Relaxed crystal structures

GeSi2O6 (C2), relaxed in r2SCAN:
{"group": "C2", "cell": {"a": 8.528, "b": 4.969, "c": 10.98, "beta": 89.99}, "sites": [["Ge", "4c", -0.2707, 0.2744, 0.0867], ["Si", "4c", -0.0035, 0.4671, 0.2546], ["Si", "4c", 0.2669, 0.2684, 0.4179], ["O", "4c", -0.3047, 0.6033, 0.0389], ["O", "4c", 0.0527, 0.6443, 0.1382], ["O", "4c", -0.1404, 0.2648, 0.2085], ["O", "4c", 0.1378, 0.2914, 0.3105], ["O", "4c", -0.07, 0.6647, 0.3598], ["O", "4c", 0.2952, 0.5567, 0.4813]]}

GeSi2O6 (I212121), relaxed in r2SCAN:
{"group": "I2_12_12_1", "cell": {"a": 14.837, "b": 4.922, "c": 7.445}, "sites": [["Ge", "4c", 0, 0.25, 0.1159], ["Si", "8d", 0.1702, 0.2465, 0.8708], ["O", "4a", 0.9517, 0, 0.25], ["O", "4a", 0.2911, 0, 0.25], ["O", "4a", 0.6364, 0, 0.25], ["O", "4b", 0.25, 0.3533, 0], ["O", "8d", 0.0863, 0.1223, 0.9838]]}
